Relaxed crystal structures

V2SiP (Pmn21), relaxed in r2SCAN:
{"group": "Pmn2_1", "cell": {"a": 3.071, "b": 5.657, "c": 6.205}, "sites": [["V", "2a", 0, 0.7413, 0.2], ["V", "2a", 0, 0.267, 0.3537], ["Si", "2a", 0, 0.9201, 0.5854], ["P", "2a", 0, 0.4125, 0.9663]]}

VSi (Pnma), no spin, relaxed in r2SCAN:
{"group": "Pnma", "cell": {"a": 5.883, "b": 2.918, "c": 6.458}, "sites": [["V", "4c", 0.0023, 0.25, 0.1702], ["Si", "4c", 0.1637, 0.25, 0.5503]]}

V2BP (P63/mmc), relaxed in r2SCAN:
{"group": "P6_3/mmc", "cell": {"a": 3.117, "c": 10.902}, "sites": [["V", "4f", "1/3", "2/3", 0.1049], ["B", "2a", 0, 0, 0], ["P", "2d", "1/3", "2/3", 0.75]]}

Ti2SiP (P21/m), relaxed in r2SCAN:
{"group": "P2_1/m", "cell": {"a": 5.023, "b": 3.552, "c": 6.929, "beta": 100.67}, "sites": [["Ti", "2e", 0.3364, 0.25, 0.8357], ["Ti", "2e", 0.2029, 0.25, 0.332], ["Si", "2e", 0.8478, 0.25, 0.9425], ["P", "2e", 0.7208, 0.25, 0.4077]]}

Ti2BeP (Pmn21), relaxed in r2SCAN:
{"group": "Pmn2_1", "cell": {"a": 3.366, "b": 6.421, "c": 4.836}, "sites": [["Ti", "2a", 0, 0.9268, 0.126], ["Ti", "2a", 0, 0.4251, 0.3821], ["Be", "2a", 0, 0.7863, 0.6343], ["P", "2a", 0, 0.2864, 0.8814]]}

V2BeP (Pmn21), relaxed in r2SCAN:
{"group": "Pmn2_1", "cell": {"a": 3.33, "b": 5.896, "c": 4.596}, "sites": [["V", "2a", 0, 0.9252, 0.126], ["V", "2a", 0, 0.4212, 0.3776], ["Be", "2a", 0, 0.7923, 0.6384], ["P", "2a", 0, 0.2893, 0.876]]}

Cr2BeP (P21/m), no spin, relaxed in r2SCAN:
{"group": "P2_1/m", "cell": {"a": 4.403, "b": 3.341, "c": 5.977, "beta": 109.8}, "sites": [["Cr", "2e", 0.2829, 0.25, 0.0668], ["Cr", "2e", 0.2863, 0.25, 0.5735], ["Be", "2e", 0.8378, 0.25, 0.2112], ["P", "2e", 0.8484, 0.25, 0.7111]]}

V2BeP (Amm2), no spin, relaxed in r2SCAN:
{"group": "Amm2", "cell": {"a": 3.311, "b": 3.185, "c": 8.594}, "sites": [["V", "2a", 0, 0, 0.147], ["P", "2a", 0, 0, 0.4315], ["V", "2b", 0.5, 0, 0.8506], ["Be", "2b", 0.5, 0, 0.5792]]}

Ti2Be3P (P63/mmc), no spin, relaxed in r2SCAN:
{"group": "P6_3/mmc", "cell": {"a": 4.476, "c": 7.608}, "sites": [["Ti", "4f", "1/3", "2/3", 0.0684], ["P", "2a", 0, 0, 0], ["Be", "6h", 0.8264, 0.6528, 0.25]]}
